Relaxed crystal structures

Sr2CoSbO6 (P-1), relaxed in PBE:
{"group": "P-1", "cell": {"a": 5.589, "b": 5.62, "c": 5.647, "alpha": 118.65, "beta": 92.09, "gamma": 118.27}, "sites": [["Sr", "2i", 0.2534, 0.5066, 0.7557], ["Co", "1a", 0, 0, 0], ["Sb", "1f", 0.5, 0, 0.5], ["O", "2i", 0.1943, 0.9345, 0.6809], ["O", "2i", 0.2723, 0.0047, 0.2115], ["O", "2i", 0.2896, 0.5153, 0.2207]]}

Sr2CoSbO6 (R-3), no spin, relaxed in PBE:
{"group": "R-3", "cell": {"a": 5.611, "c": 13.472}, "sites": [["Co", "3a", 0, 0, 0], ["Sb", "3b", 0, 0, 0.5], ["Sr", "6c", 0, 0, 0.2487], ["O", "18f", 0.5552, 0.0043, 0.2509]]}

Sr5Sb3Cl (P63/mcm), relaxed in PBE:
{"group": "P6_3/mcm", "cell": {"a": 9.627, "c": 7.494}, "sites": [["Cl", "2b", 0, 0, 0], ["Sr", "4d", "1/3", "2/3", 0], ["Sr", "6g", 0.2567, 0, 0.25], ["Sb", "6g", 0.6082, 0, 0.25]]}

Sr2SbI (R-3m), relaxed in PBE:
{"group": "R-3m", "cell": {"a": 4.871, "c": 23.811}, "sites": [["Sb", "3a", 0, 0, 0], ["I", "3b", 0, 0, 0.5], ["Sr", "6c", 0, 0, 0.2636]]}

Sr2MgSb2 (Cmc21), relaxed in PBE:
{"group": "Cmc2_1", "cell": {"a": 4.79, "b": 17.919, "c": 8.059}, "sites": [["Sr", "4a", 0, 0.2971, 0.55], ["Sr", "4a", 0, 0.47, 0.2168], ["Mg", "4a", 0, 0.0943, 0.3719], ["Sb", "4a", 0, 0.0639, 0.0072], ["Sb", "4a", 0, 0.3283, 0.9596]]}

RbSrSb (P4/nmm), relaxed in PBE:
{"group": "P4/nmm", "origin": 2, "cell": {"a": 5.686, "c": 8.659}, "sites": [["Sr", "2a", 0.75, 0.25, 0], ["Sb", "2c", 0.25, 0.25, 0.2016], ["Rb", "2c", 0.25, 0.25, 0.627]]}
